Relaxed crystal structures

CsPCl6 (C2/c), relaxed in r2SCAN+rVV10:
{"group": "C2/c", "cell": {"a": 11.66, "b": 6.283, "c": 11.912, "beta": 104.14}, "sites": [["Cs", "4e", 0, 0.1442, 0.25], ["P", "4c", 0.25, 0.25, 0], ["Cl", "8f", 0.0789, 0.3543, 0.8984], ["Cl", "8f", 0.1693, 0.0331, 0.5476], ["Cl", "8f", 0.2186, 0.4148, 0.1493]]}

CsAsCl6 (P1), relaxed in r2SCAN+rVV10:
{"group": "P1", "cell": {"a": 8.176, "b": 6.164, "c": 5.371, "alpha": 65.82, "beta": 85.81, "gamma": 72.14}, "sites": [["Cs", "1a", 0, 0, 0], ["As", "1a", 0.4481, 0.9934, 0.4149], ["Cl", "1a", 0.4604, 0.0447, -0.018], ["Cl", "1a", 0.6356, 0.3846, 0.1857], ["Cl", "1a", 0.7626, 0.5193, 0.4245], ["Cl", "1a", 0.3205, 0.6988, 0.5746], ["Cl", "1a", 0.8979, 0.6698, 0.6661], ["Cl", "1a", 0.203, 0.3001, 0.3502]]}

RbSbF6 (R-3), relaxed in r2SCAN+rVV10:
{"group": "R-3", "cell": {"a": 7.5, "c": 7.551}, "sites": [["Rb", "3b", 0, 0, 0.5], ["Sb", "3a", 0, 0, 0], ["F", "18f", 0.1711, 0.2253, 0.1484]]}

RbNF6 (R-3), relaxed in r2SCAN+rVV10:
{"group": "R-3", "cell": {"a": 7.094, "c": 7.103}, "sites": [["Rb", "3b", 0, 0, 0.5], ["N", "3a", 0, 0, 0], ["F", "18f", 0.1514, 0.1986, 0.1271]]}

CsSbCl6 (C2/c), relaxed in r2SCAN+rVV10:
{"group": "C2/c", "cell": {"a": 12.163, "b": 6.332, "c": 12.271, "beta": 102.02}, "sites": [["Cs", "4e", 0, 0.114, 0.25], ["Sb", "4c", 0.25, 0.25, 0], ["Cl", "8f", 0.0764, 0.3849, 0.8931], ["Cl", "8f", 0.1529, 0.058, 0.5406], ["Cl", "8f", 0.2139, 0.4199, 0.1633]]}

KSbCl6 (C2/c), relaxed in r2SCAN+rVV10:
{"group": "C2/c", "cell": {"a": 11.832, "b": 6.199, "c": 11.787, "beta": 100.41}, "sites": [["K", "4e", 0, 0.0822, 0.25], ["Sb", "4c", 0.25, 0.25, 0], ["Cl", "8f", 0.0763, 0.3937, 0.8893], ["Cl", "8f", 0.1458, 0.0671, 0.5325], ["Cl", "8f", 0.2056, 0.4082, 0.1714]]}

RbSbBr6 (C2/c), relaxed in r2SCAN+rVV10:
{"group": "C2/c", "cell": {"a": 12.616, "b": 6.602, "c": 12.576, "beta": 100.08}, "sites": [["Rb", "4e", 0, 0.0853, 0.25], ["Sb", "4c", 0.25, 0.25, 0], ["Br", "8f", 0.074, 0.3944, 0.8882], ["Br", "8f", 0.1454, 0.0705, 0.535], ["Br", "8f", 0.2044, 0.4149, 0.1724]]}
